Relaxed structures from a DFT study of self-trapped holes (a peroxide at charge +2) in amorphous InGaZnO4 of low density (4.75 g/cm³)

They can include metastable forms and reference structures, such as a clean host or a free molecule. Learned potentials proposed many of the starting structures, and made any amorphous part.

A periodic cell (24 Ga, 24 In, 96 O and 24 Zn atoms), relaxed in r2SCAN:
168
Lattice="13.9141 0 0 0 13.9141 0 0 0 13.9141" pbc="T T T"
In 11.141 0.329 0.117
O 12.027 2.178 0.184
O 11.025 8.692 0.174
O 6.386 9.117 0.193
Zn 2.322 9.855 0.234
In 11.091 10.821 0.248
Zn 7.783 13.778 0.169
O 3.625 5.899 0.283
Zn 4.829 1.45 0.365
O 6.83 1.575 0.55
In 7.298 7.203 0.555
O 6.674 12.305 0.561
O 4.09 13.597 0.569
In 13.278 8.423 0.766
O 0.331 5.667 0.935
O 1.445 8.283 0.873
O 12.994 10.516 1.049
O 9.29 11.415 1.104
Zn 9.409 4.838 1.359
Zn 2.15 6.525 1.433
O 11.332 4.386 1.496
O 4.837 3.206 1.569
Ga 5.214 12.639 1.633
O 8.96 6.654 1.717
Zn 10.389 7.901 1.932
Zn 5.463 9.094 1.89
O 2.16 10.961 1.963
Zn 6.661 2.71 2.13
O 11.316 0.339 2.189
Zn 12.815 5.507 2.223
O 12.25 7.484 2.315
O 6.255 7.323 2.418
In 11.703 2.447 2.462
O 8.059 4.115 2.548
O 5.022 10.989 2.655
In 0.239 11.145 2.651
O 3.886 8.579 2.897
Ga 9.346 11.078 2.907
Zn 4.046 4.113 3.056
O 2.867 5.724 3.101
O 9.556 9.262 3.068
Zn 7.475 5.942 3.209
Ga 3.276 10.265 3.254
O 5.646 13.461 3.258
O 13.294 2.589 3.64
O 13.632 12.885 3.577
O 10.955 11.644 3.702
Ga 11.797 13.295 3.665
O 7.02 2.031 3.918
O 10.148 2.45 3.951
In 4.689 6.992 3.979
O 7.938 11.527 4.003
Ga 6.138 11.838 3.998
Ga 8.481 3.174 4.121
O 12.622 5.425 4.104
O 5.643 5.129 4.167
O 13.566 9.861 4.164
Zn 12.674 7.347 4.293
O 3.906 2.893 4.596
O 0.774 7.394 4.59
Ga 1.82 5.898 4.677
O 8.467 6.699 4.667
In 5.316 1.284 4.78
Ga 13.221 3.893 4.941
In 9.351 8.462 4.946
O 2.473 10.234 4.875
Zn 11.935 10.538 5.012
Ga 1.023 9.115 5.161
O 12.016 0.165 5.33
O 1.092 4.369 5.29
O 11.406 8.429 5.396
O 5.481 11.12 5.544
In 0.2 13.697 5.485
O 8.236 4.167 5.625
O 3.391 6.202 5.67
O 5.775 7.52 5.848
O 4.311 13.775 5.817
In 10.964 1.938 5.856
Zn 2.182 2.906 5.866
In 4.699 4.406 5.974
Zn 8.319 11.492 5.97
O 1.418 1.246 6.125
In 7.389 6.092 6.287
O 8.142 9.519 6.28
O 12.295 3.314 6.387
O 1.473 12.497 6.602
In 5.941 9.411 6.713
O 9.187 1.522 6.848
O 5.809 2.072 6.824
O 9.81 12.324 6.752
Ga 5.33 12.595 6.768
O 12.348 10.739 6.861
O 7.117 12.846 6.867
Zn 2.693 0.068 7.001
O 1.102 9.133 6.987
In 7.635 2.948 7.142
Zn 3.9 7.335 7.125
Zn 11.937 8.827 7.198
In 2.554 10.806 7.158
O 3.394 3.523 7.343
O 3.966 9.234 7.381
O 6.144 4.861 7.46
O 8.613 6.793 7.884
In 8.739 13.714 7.917
O 4.104 12.046 8.015
Ga 4.479 2.303 8.158
Zn 8.519 8.751 8.182
In 11.013 11.49 8.216
O 10.316 9.336 8.454
O 3.549 0.823 8.636
O 8.639 3.745 8.738
O 6.777 9.48 8.668
Ga 0.686 9.107 8.77
O 4.182 6.718 8.901
O 12.876 8.475 8.883
Ga 8.661 5.537 9.21
O 1.522 10.727 9.18
O 9.996 12.872 9.438
O 7.861 0.773 9.598
In 5.307 5.192 9.617
O 5.326 3.034 9.661
O 6.185 12.246 9.772
In 4.272 13.227 9.806
Zn 3.671 8.18 9.944
Ga 11.482 9.11 9.924
O 1.627 8.099 9.997
Ga 5.952 10.435 9.973
Zn 8.168 2.569 10.095
O 7.171 5.769 10.295
O 11.636 10.873 10.302
O 4.163 10.024 10.368
O 9.778 5.268 10.673
Ga 2.445 10.746 10.766
Ga 7.14 13.467 10.779
O 10.942 7.892 11.147
O 5.554 0.439 11.261
Zn 11.332 6.03 11.349
In 10.168 12.045 11.304
O 3.022 12.447 11.28
Ga 5.544 2.299 11.352
O 4.546 5.125 11.625
O 7.308 3.01 11.741
O 6.483 10.103 11.722
Ga 1.083 8.144 11.756
O 4.044 7.994 12.017
O 8.187 12.631 12.033
In 8.138 5.259 12.079
O 1.599 6.326 12.126
O 1.614 9.865 12.198
Ga 3.431 6.32 12.419
O 12.411 4.974 12.526
O 9.541 10.253 12.463
Ga 9.943 8.435 12.587
Ga 5.034 9.401 12.629
O 13.405 7.684 12.652
O 4.477 2.579 12.778
O 8.577 7.28 12.784
Zn 3.74 12.464 13.016
O 11.386 12.52 12.97
Ga 0.045 5.907 13.087
In 7.676 10.87 13.32
Zn 8.258 2.485 13.396
O 9.537 4.043 13.389
O 9.27 0.875 13.543
Ga 11.409 3.819 13.608
O 4.038 10.616 13.602
In 4.976 4.39 13.692
O 6.859 5.278 13.754

A periodic cell (24 Ga, 24 In, 96 O and 24 Zn atoms, charge +1, net moment 1 μB), relaxed in HSE06:
168
Lattice="13.9141 0 0 0 13.9141 0 0 0 13.9141" pbc="T T T"
In 11.174 0.376 0.011
O 12.055 2.206 0.039
Zn 7.714 13.756 0.043
O 11.018 8.837 0.211
O 6.272 9.02 0.167
Zn 4.763 1.434 0.339
O 3.611 5.874 0.269
Zn 2.251 9.846 0.306
O 6.777 1.551 0.488
In 7.296 7.189 0.522
O 6.604 12.291 0.529
O 4.037 13.575 0.593
In 11.07 10.939 0.66
In 13.24 8.455 0.752
O 0.323 5.582 0.911
O 1.396 8.252 0.906
O 8.978 10.897 0.993
O 13.071 10.521 1.144
Zn 9.384 4.825 1.299
O 11.324 4.341 1.438
Zn 2.122 6.47 1.414
O 4.822 3.191 1.533
Ga 5.194 12.626 1.635
O 8.976 6.651 1.686
Zn 10.376 7.94 1.937
Zn 5.444 9.048 1.904
O 11.579 0.407 2.054
Zn 6.645 2.678 2.069
Zn 12.76 5.542 2.138
O 2.138 10.918 2.113
O 12.256 7.479 2.332
In 11.692 2.459 2.363
O 6.281 7.299 2.415
O 8.012 4.144 2.493
O 5.022 10.961 2.679
Ga 9.128 10.899 2.82
In 0.224 11.101 2.781
O 10.81 11.723 2.763
Zn 4.058 4.074 3.038
O 3.909 8.535 2.969
O 2.862 5.671 3.089
Zn 7.6 6.037 3.175
O 9.6 9.187 3.217
Ga 3.315 10.223 3.339
O 5.641 13.426 3.271
O 13.394 2.462 3.513
Ga 11.646 13.155 3.471
O 7.002 2.027 3.88
O 10.131 2.572 3.85
O 13.466 12.728 3.933
O 12.556 5.288 4.035
In 4.742 6.929 3.978
O 7.928 11.524 4.029
Ga 6.124 11.805 4.015
Ga 8.41 3.228 4.053
O 5.626 5.057 4.171
Zn 12.662 7.234 4.348
O 13.741 9.999 4.474
O 3.899 2.82 4.566
O 0.77 7.302 4.607
In 5.312 1.234 4.739
Ga 1.867 5.834 4.667
O 8.524 6.673 4.707
Ga 13.275 3.855 4.826
O 11.626 0.197 5.039
In 13.598 0.93 4.972
O 2.608 10.123 5.011
In 9.522 8.373 5.081
O 1.102 4.283 5.244
Ga 1.15 8.973 5.226
O 8.301 4.091 5.644
O 11.464 8.042 5.609
O 5.513 11.053 5.567
O 3.414 6.146 5.66
Zn 13.497 11.533 5.701
In 10.666 1.908 5.757
Zn 2.233 2.808 5.835
O 5.823 7.449 5.846
O 4.311 13.696 5.76
O 1.433 1.089 5.9
In 4.707 4.336 5.948
Zn 8.371 11.46 5.998
O 12.545 2.674 6.056
In 7.428 6.039 6.281
O 8.221 9.483 6.287
O 1.381 12.177 6.525
In 6.073 9.337 6.693
O 5.745 2.038 6.796
O 9.826 12.33 6.833
Ga 5.332 12.54 6.755
Zn 2.658 13.839 6.844
O 9.076 1.493 6.907
O 7.11 12.795 6.878
Zn 4.031 7.203 7.139
O 1.216 8.999 7.055
Zn 11.996 9.005 7.121
In 7.543 2.944 7.154
O 12.534 10.896 7.16
O 3.36 3.478 7.293
In 2.728 10.545 7.295
O 6.153 4.806 7.416
O 4.15 9.093 7.434
O 8.592 6.775 7.897
O 3.99 12.091 7.929
In 8.689 13.66 7.98
Ga 4.404 2.247 8.139
Zn 8.568 8.747 8.23
In 11.008 11.552 8.343
O 10.343 9.418 8.441
O 3.441 0.758 8.529
O 8.615 3.711 8.722
O 6.82 9.498 8.679
Ga 0.643 9.082 8.802
O 4.149 6.612 8.931
O 12.85 8.493 8.872
Ga 8.644 5.501 9.201
O 1.51 10.709 9.154
O 7.761 0.742 9.578
O 5.231 2.994 9.637
O 9.914 12.863 9.551
In 5.291 5.133 9.663
O 6.07 12.217 9.741
In 4.173 13.219 9.782
Zn 3.625 8.107 9.935
Ga 11.482 9.14 9.921
O 1.589 8.102 10.032
Ga 5.882 10.391 9.958
Zn 8.164 2.521 10.081
O 4.073 9.988 10.23
O 7.158 5.712 10.292
O 11.628 10.894 10.358
O 9.776 5.272 10.647
Ga 2.406 10.707 10.775
Ga 7.042 13.425 10.754
O 5.454 0.416 11.2
O 10.964 7.943 11.175
Ga 5.5 2.265 11.332
Zn 11.321 6.086 11.299
O 2.986 12.41 11.273
In 10.097 11.952 11.392
O 4.519 5.112 11.636
O 7.266 2.956 11.7
O 6.306 10.12 11.735
Ga 1.063 8.135 11.791
O 3.952 7.982 12
In 8.162 5.295 12.068
O 1.564 6.305 12.122
O 8.079 12.674 12.061
O 1.566 9.861 12.213
O 9.302 10.185 12.224
Ga 3.389 6.293 12.416
O 12.384 4.996 12.477
Ga 9.951 8.525 12.605
O 13.394 7.668 12.692
Ga 4.937 9.351 12.683
O 4.444 2.576 12.756
O 8.652 7.267 12.824
Zn 3.68 12.437 13.032
Ga 0.022 5.883 13.078
O 11.227 12.433 13.128
Zn 8.227 2.454 13.343
O 9.516 4.032 13.349
In 7.575 10.811 13.281
Ga 11.386 3.826 13.514
O 9.267 0.884 13.631
O 3.945 10.586 13.632
In 4.968 4.376 13.669
O 6.843 5.286 13.701
